Relaxed structures from a DFT study of these cases:
- W in place of one Si atom in the top plane of the Si-terminated PtSi(011) surface; axes b < a < c
- W in place of one Si atom 1.9 Å below the Si-terminated PtSi(011) surface; axes b < a < c
- W in place of one Si atom 3.1 Å below the Si-terminated PtSi(011) surface; axes b < a < c
- W in place of one Si atom 5.1 Å below the Si-terminated PtSi(011) surface; axes b < a < c

They can include metastable forms, forms that only their symmetry keeps from distorting, and reference structures, such as a clean host or a free molecule. Many lattices were held, and may come from another functional. Learned potentials proposed many of the starting structures, and made any amorphous part.

A slab (32 Pt, 31 Si and 1 W atoms), relaxed in rev-vdW-DF2 with the first 20 atoms held:
64
Lattice="8.9815 0 0 -1.863 8.7861 0 0 0 24.9" pbc="T T F"
Si 0.197 2.176 5.5
Si 5.962 3.749 5.5
Si 3.756 6.569 5.5
Si 0.54 8.143 5.5
Pt 2.426 1.629 6.359
Pt 6.959 1.682 6.359
Pt 5.985 6.022 6.359
Pt 1.537 6.075 6.359
Pt -0.69 4.241 6.709
Pt 3.758 4.189 6.709
Pt -1.664 8.582 6.709
Pt 2.869 8.634 6.709
Si 4.755 2.121 7.567
Si 1.539 3.695 7.567
Si -0.667 6.514 7.567
Si 5.098 8.088 7.567
Si 1.659 0.991 8.597
Si 7.425 2.565 8.597
Si 5.218 5.384 8.597
Si 2.002 6.958 8.597
Pt 3.836 0.452 9.532
Pt 8.399 0.512 9.493
Pt 2.983 4.908 9.511
Pt 7.432 4.851 9.498
Pt 5.194 3.034 9.776
Pt 0.739 3.072 9.816
Pt -0.253 7.43 9.824
Pt 4.265 7.476 9.788
Si 6.162 0.95 10.592
Si 0.757 5.352 10.621
Si 6.513 6.944 10.631
Si 2.99 2.577 10.666
Si -0.123 1.393 11.739
Si 6.633 4.249 11.724
Si 3.457 5.791 11.742
Si 1.169 8.625 11.762
Pt -0.099 3.71 12.634
Pt 6.604 1.936 12.736
Pt 4.379 3.696 12.661
Pt -1.038 8.116 12.675
Pt 3.419 8.077 12.667
Pt 2.158 1.906 12.817
Pt 5.685 6.231 12.784
Pt 1.223 6.273 12.796
Si 5.624 8.655 13.603
Si 4.389 1.406 13.739
Si 2.205 4.206 13.76
Si -0.926 5.743 13.766
Si 8.046 2.946 14.834
Si 2.58 7.56 14.947
Si 5.019 5.045 15.037
Si 1.198 0.257 15.249
W 6.645 7.179 15.25
Pt 5.661 2.699 15.487
Pt 1.376 2.658 15.572
Pt 0.376 6.811 15.725
Pt 3.504 0.839 15.877
Pt 7.742 0.839 15.929
Pt 2.699 5.233 15.893
Pt 7.372 4.841 16.109
Pt 4.393 7.289 16.475
Si 3.625 3.167 16.744
Si 0.568 4.604 16.912
Si 5.647 0.685 17.118

A slab (32 Pt, 31 Si and 1 W atoms), relaxed in rev-vdW-DF2 with the first 20 atoms held:
64
Lattice="8.9815 0 0 -1.863 8.7861 0 0 0 24.9" pbc="T T F"
Si 0.197 2.176 5.5
Si 5.962 3.749 5.5
Si 3.756 6.569 5.5
Si 0.54 8.143 5.5
Pt 2.426 1.629 6.359
Pt 6.959 1.682 6.359
Pt 5.985 6.022 6.359
Pt 1.537 6.075 6.359
Pt -0.69 4.241 6.709
Pt 3.758 4.189 6.709
Pt -1.664 8.582 6.709
Pt 2.869 8.634 6.709
Si 4.755 2.121 7.567
Si 1.539 3.695 7.567
Si -0.667 6.514 7.567
Si 5.098 8.088 7.567
Si 1.659 0.991 8.597
Si 7.425 2.565 8.597
Si 5.218 5.384 8.597
Si 2.002 6.958 8.597
Pt 3.86 0.493 9.5
Pt 2.988 4.917 9.501
Pt 7.409 4.862 9.511
Pt 8.39 0.533 9.603
Pt 5.212 3.035 9.827
Pt 0.725 3.052 9.752
Pt -0.204 7.42 9.752
Pt 4.29 7.514 9.807
Si 2.972 2.576 10.633
Si 0.74 5.324 10.62
Si 6.537 6.968 10.646
Si 6.189 0.991 10.786
Si 6.609 4.194 11.74
Si 3.38 5.869 11.705
Si 1.16 8.69 11.713
Si -0.149 1.45 11.862
Pt -1.032 8.07 12.447
Pt -0.082 3.797 12.497
Pt 4.37 3.811 12.608
Pt 3.375 8.183 12.616
Pt 1.206 6.329 12.79
Pt 5.638 6.279 12.794
Pt 2.194 1.982 12.86
Pt 6.699 1.984 13.066
Si -1.062 5.822 13.635
Si 2.081 4.224 13.711
Si 4.399 1.515 13.769
Si 5.509 8.407 13.922
W 0.217 1.104 14.562
Si 4.524 4.858 14.929
Si 2.29 7.688 14.886
Si 7.691 3.009 15.364
Pt 0.011 7.125 15.463
Pt 2.962 1.009 15.592
Pt 6.786 5.371 15.686
Pt 5.342 2.729 15.767
Pt 2.259 5.297 15.795
Pt 4.506 7.21 15.811
Si 6.854 7.95 16.158
Pt 0.903 2.87 16.486
Pt 7.372 1.005 16.718
Si -0.039 5.043 16.743
Si 3.221 3.217 16.763
Si 5.08 0.42 16.873

A slab (32 Pt, 31 Si and 1 W atoms), relaxed in rev-vdW-DF2 with the first 20 atoms held:
64
Lattice="8.9815 0 0 -1.863 8.7861 0 0 0 24.9" pbc="T T F"
Si 0.197 2.176 5.5
Si 5.962 3.749 5.5
Si 3.756 6.569 5.5
Si 0.54 8.143 5.5
Pt 2.426 1.629 6.359
Pt 6.959 1.682 6.359
Pt 5.985 6.022 6.359
Pt 1.537 6.075 6.359
Pt -0.69 4.241 6.709
Pt 3.758 4.189 6.709
Pt -1.664 8.582 6.709
Pt 2.869 8.634 6.709
Si 4.755 2.121 7.567
Si 1.539 3.695 7.567
Si -0.667 6.514 7.567
Si 5.098 8.088 7.567
Si 1.659 0.991 8.597
Si 7.425 2.565 8.597
Si 5.218 5.384 8.597
Si 2.002 6.958 8.597
Pt 3.869 0.476 9.522
Pt 8.4 0.535 9.521
Pt 2.963 4.936 9.55
Pt 7.417 4.855 9.545
Pt -0.199 7.422 9.735
Pt 5.19 3.047 9.799
Pt 0.735 3.106 9.82
Pt 4.298 7.459 9.772
Si 6.141 0.937 10.636
Si 6.519 6.914 10.627
Si 2.97 2.568 10.661
Si 0.742 5.381 10.746
Si -0.154 1.565 11.713
Si 6.614 4.273 11.79
Si 3.333 5.85 11.799
Si 1.226 8.68 11.753
Pt -1.1 8.227 12.285
Pt 4.344 3.758 12.625
Pt 3.445 8.151 12.631
Pt -0.126 3.78 12.673
Pt 6.602 1.91 12.774
Pt 5.661 6.281 12.838
Pt 2.172 1.92 12.872
Pt 1.153 6.457 13.006
Si 5.765 8.58 13.621
Si 4.387 1.424 13.804
Si 2.099 4.198 13.815
Si -1.109 6.142 13.956
W -0.271 8.547 14.829
Si 8.137 3.056 14.902
Si 4.853 4.625 14.92
Si 2.279 7.322 15.181
Pt 1.415 2.431 15.641
Pt 5.861 2.505 15.601
Pt 4.808 6.982 15.575
Pt 8.086 0.734 15.704
Pt 3.648 0.812 15.998
Pt 2.683 5.027 15.963
Pt 7.116 4.996 15.951
Si 7.21 7.347 16.299
Si 5.893 0.235 16.623
Pt 0.489 6.616 16.673
Si 3.686 3.047 16.888
Si 0.421 4.283 16.899

A slab (32 Pt, 31 Si and 1 W atoms), relaxed in rev-vdW-DF2 with the first 20 atoms held:
64
Lattice="8.9815 0 0 -1.863 8.7861 0 0 0 24.9" pbc="T T F"
Si 0.197 2.176 5.5
Si 5.962 3.749 5.5
Si 3.756 6.569 5.5
Si 0.54 8.143 5.5
Pt 2.426 1.629 6.359
Pt 6.959 1.682 6.359
Pt 5.985 6.022 6.359
Pt 1.537 6.075 6.359
Pt -0.69 4.241 6.709
Pt 3.758 4.189 6.709
Pt -1.664 8.582 6.709
Pt 2.869 8.634 6.709
Si 4.755 2.121 7.567
Si 1.539 3.695 7.567
Si -0.667 6.514 7.567
Si 5.098 8.088 7.567
Si 1.659 0.991 8.597
Si 7.425 2.565 8.597
Si 5.218 5.384 8.597
Si 2.002 6.958 8.597
Pt 3.856 0.471 9.528
Pt 8.378 0.521 9.509
Pt 2.989 4.904 9.515
Pt 7.407 4.848 9.551
Pt 5.206 3.033 9.804
Pt 0.718 3.067 9.799
Pt -0.227 7.442 9.757
Pt 4.286 7.475 9.786
Si 2.994 2.59 10.627
Si 0.752 5.361 10.588
Si 6.523 6.941 10.629
Si 6.134 0.945 10.677
Si -0.23 1.459 11.733
Si 6.559 4.181 11.777
Si 3.445 5.766 11.756
Si 1.256 8.744 11.819
Pt -1.047 8.163 12.476
Pt -0.172 3.755 12.579
Pt 3.427 8.065 12.588
Pt 2.068 1.98 12.72
Pt 1.199 6.305 12.731
Pt 6.575 1.825 12.835
Pt 4.356 3.69 12.775
Pt 5.696 6.277 12.826
Si 2.149 4.242 13.713
Si -0.993 5.903 13.657
Si 5.694 8.56 13.698
W 3.804 1.103 14.633
Si 1.302 0.384 14.758
Si 8.151 3.251 14.914
Si 2.787 7.544 14.868
Si 4.942 4.847 14.963
Pt 1.425 2.707 15.519
Pt 5.892 2.734 15.474
Pt 0.484 7.143 15.493
Pt 8.094 0.874 15.752
Pt 2.687 5.292 15.826
Pt 7.244 5.363 15.821
Pt 5.019 7.124 15.775
Si 5.684 0.461 16.391
Si 3.668 2.976 16.494
Si 0.468 4.829 16.753
Si 7.31 7.674 16.768
Pt 3.467 0.713 17.181

A slab (32 Pt, 31 Si and 1 W atoms), relaxed in rev-vdW-DF2 with the first 20 atoms held:
64
Lattice="8.9815 0 0 -1.863 8.7861 0 0 0 24.9" pbc="T T F"
Si 0.197 2.176 5.5
Si 5.962 3.749 5.5
Si 3.756 6.569 5.5
Si 0.54 8.143 5.5
Pt 2.426 1.629 6.359
Pt 6.959 1.682 6.359
Pt 5.985 6.022 6.359
Pt 1.537 6.075 6.359
Pt -0.69 4.241 6.709
Pt 3.758 4.189 6.709
Pt -1.664 8.582 6.709
Pt 2.869 8.634 6.709
Si 4.755 2.121 7.567
Si 1.539 3.695 7.567
Si -0.667 6.514 7.567
Si 5.098 8.088 7.567
Si 1.659 0.991 8.597
Si 7.425 2.565 8.597
Si 5.218 5.384 8.597
Si 2.002 6.958 8.597
Pt 3.887 0.474 9.396
Pt 8.383 0.507 9.518
Pt 2.978 4.909 9.525
Pt 7.441 4.876 9.488
Pt 0.741 3.087 9.783
Pt 5.197 3.064 9.811
Pt -0.225 7.463 9.79
Pt 4.264 7.451 9.883
Si 6.173 0.98 10.644
Si 2.975 2.516 10.641
Si 0.755 5.378 10.62
Si 6.551 6.93 10.633
Si -0.091 1.387 11.735
Si 6.688 4.175 11.724
Si 3.489 5.796 11.778
W 1.628 8.679 11.845
Pt -0.088 3.673 12.63
Pt -0.862 8.124 12.624
Pt 4.464 3.752 12.687
Pt 6.689 1.812 12.837
Pt 2.139 1.924 12.821
Pt 1.238 6.206 12.788
Pt 5.911 6.237 12.829
Pt 3.65 7.822 13.1
Si 4.441 1.358 13.723
Si 5.886 8.543 13.746
Si 2.177 4.14 13.769
Si -0.916 5.766 13.769
Si 8.056 3.057 14.922
Si 1.307 0.22 14.962
Si 4.822 4.637 14.974
Si 2.608 7.417 15.231
Pt 5.773 2.493 15.607
Pt 1.343 2.561 15.644
Pt 4.958 6.976 15.619
Pt 0.33 6.867 15.734
Pt 7.09 5.133 15.842
Pt 3.522 0.77 15.885
Pt 8.045 0.759 15.861
Pt 2.57 5.096 15.914
Si 5.832 0.267 16.84
Si 3.588 3.037 16.846
Si 0.323 4.541 16.831
Si 7.112 7.449 16.845

A slab (32 Pt, 31 Si and 1 W atoms), relaxed in rev-vdW-DF2 with the first 20 atoms held:
64
Lattice="8.9815 0 0 -1.863 8.7861 0 0 0 24.9" pbc="T T F"
Si 0.197 2.176 5.5
Si 5.962 3.749 5.5
Si 3.756 6.569 5.5
Si 0.54 8.143 5.5
Pt 2.426 1.629 6.359
Pt 6.959 1.682 6.359
Pt 5.985 6.022 6.359
Pt 1.537 6.075 6.359
Pt -0.69 4.241 6.709
Pt 3.758 4.189 6.709
Pt -1.664 8.582 6.709
Pt 2.869 8.634 6.709
Si 4.755 2.121 7.567
Si 1.539 3.695 7.567
Si -0.667 6.514 7.567
Si 5.098 8.088 7.567
Si 1.659 0.991 8.597
Si 7.425 2.565 8.597
Si 5.218 5.384 8.597
Si 2.002 6.958 8.597
Pt 3.901 0.528 9.438
Pt 8.38 0.52 9.501
Pt 2.976 4.906 9.521
Pt 7.42 4.878 9.504
Pt -0.206 7.472 9.701
Pt 5.207 3.05 9.795
Pt 0.74 3.106 9.794
Pt 4.252 7.46 9.784
Si 2.994 2.462 10.596
Si 0.756 5.429 10.609
Si 6.529 6.968 10.605
Si 6.058 0.894 10.701
Si -0.171 1.468 11.685
Si 6.563 4.283 11.696
Si 3.375 5.919 11.752
Pt -0.224 3.835 12.549
Pt -1.093 8.174 12.462
Pt 1.974 2.043 12.65
Pt 4.351 3.779 12.588
Pt 3.42 8.142 12.75
Pt 6.656 1.908 12.786
Pt 1.191 6.331 12.791
Pt 5.673 6.307 12.813
Si 2.1 4.206 13.693
Si -1.016 5.959 13.718
Si 5.766 8.584 13.703
Si 4.48 1.676 13.873
W 0.937 8.754 13.973
Si 8.144 3.089 14.822
Si 4.878 4.719 14.833
Si 2.657 7.535 15.298
Pt 1.393 2.594 15.585
Pt 5.887 2.625 15.628
Pt 4.974 7.044 15.636
Pt 0.367 6.696 15.718
Pt 8.13 0.81 15.792
Pt 2.683 5.124 15.834
Pt 7.116 5.103 15.805
Si 1.501 0.218 16.243
Pt 3.718 1.044 16.407
Si 0.427 4.473 16.793
Si 5.987 0.392 16.858
Si 7.081 7.275 16.93
Si 3.852 3.337 16.966
